Relaxed structures: Zr4VN4

Films of Zr4VN4 were cut with (110) or (101) faces. Each has the bulk's composition, and bare surfaces. Indices refer to the conventional cell of the ordered crystal (I4/m). The in-plane lattice was held at the bulk's, and all atoms relaxed.

Zr4VN4 (I4/m), relaxed in PBEsol (Quantum ESPRESSO):
{"group": "I4/m", "cell": {"a": 6.957, "c": 4.57}, "sites": [["N", "8h", 0.0958, 0.7098, 0], ["V", "2a", 0, 0, 0], ["Zr", "8h", 0.1034, 0.697, 0.5]]}

The (110) surface of Zr4VN4 (I4/m), 9.8 Å film, relaxed in r2SCAN (VASP):
18
Lattice="4.6073 0 0 -2.3036 4.9592 0 0 0 21.9246" pbc="T T F"
Zr 2.304 3.94 6.701
N 0 3.965 6.669
N 2.304 2.001 7.456
Zr 0 2.09 7.575
V 2.304 0.131 8.357
N 0 3.012 9.478
Zr 2.304 2.977 9.509
N 2.304 0.938 10.355
Zr 0 0.972 10.497
Zr 0 3.987 11.427
N 2.304 4.021 11.569
N 0 1.948 12.447
Zr 2.304 1.982 12.416
V 2.304 4.828 13.567
Zr 0 2.869 14.35
N 2.304 2.958 14.469
Zr 2.304 1.019 15.223
N 0 0.994 15.256

The (110) surface of Zr4VN4 (I4/m), 9.8 Å film, relaxed in PBEsol (Quantum ESPRESSO):
18
Lattice="4.5699 0 0 -2.2849 4.9195 0 0 0 21.9246" pbc="T T F"
N 0 3.935 6.695
Zr 2.285 3.892 6.728
N 2.285 1.961 7.476
Zr 0 2.069 7.601
V 2.285 0.11 8.403
Zr 2.285 2.947 9.52
N 0 3.005 9.476
N 2.285 0.932 10.355
Zr 0 0.968 10.508
Zr 0 3.951 11.417
N 2.285 3.987 11.569
N 0 1.914 12.448
Zr 2.285 1.972 12.404
V 2.285 4.81 13.522
Zr 0 2.851 14.323
N 2.285 2.958 14.448
N 0 0.985 15.23
Zr 2.285 1.027 15.196

The (101) surface of Zr4VN4 (I4/m), 7.6 Å film, relaxed in r2SCAN (VASP):
18
Lattice="5.4681 -0.0002 0 -0.9703 5.3814 0 0 0 19.8537" pbc="T T F"
Zr 2.669 4.035 6.593
N 1.855 2.214 7.006
Zr 0.856 0.382 7.286
N 4.322 3.566 7.653
V 3.515 1.576 8.005
N 1.659 5.037 8.283
Zr 0.627 3.043 8.717
N -0.168 1.019 9.105
Zr 3.408 4.485 9.565
Zr 1.708 0.38 10.289
N -0.184 3.846 10.749
Zr 4.489 1.822 11.137
N 2.487 5.209 11.571
V 1.6 3.289 11.848
N 0.793 1.299 12.201
Zr 4.26 4.483 12.568
N 3.26 2.651 12.847
Zr 2.446 0.83 13.261

The (101) surface of Zr4VN4 (I4/m), 7.6 Å film, relaxed in PBEsol (Quantum ESPRESSO):
18
Lattice="5.4243 -0.0001 0 -0.9624 5.3382 0 0 0 19.8537" pbc="T T F"
Zr 2.626 4.02 6.629
N 1.848 2.193 7.015
Zr 0.843 0.368 7.323
N 4.293 3.535 7.647
V 3.487 1.596 8.022
N 1.648 5.02 8.314
Zr 0.625 3.023 8.732
N -0.181 1.015 9.11
Zr 3.386 4.441 9.567
Zr 1.689 0.385 10.287
N -0.169 3.811 10.743
Zr 4.449 1.803 11.122
N 2.464 5.144 11.54
V 1.588 3.23 11.832
N 0.781 1.29 12.206
Zr 4.232 4.458 12.53
N 3.226 2.633 12.839
Zr 2.448 0.806 13.225
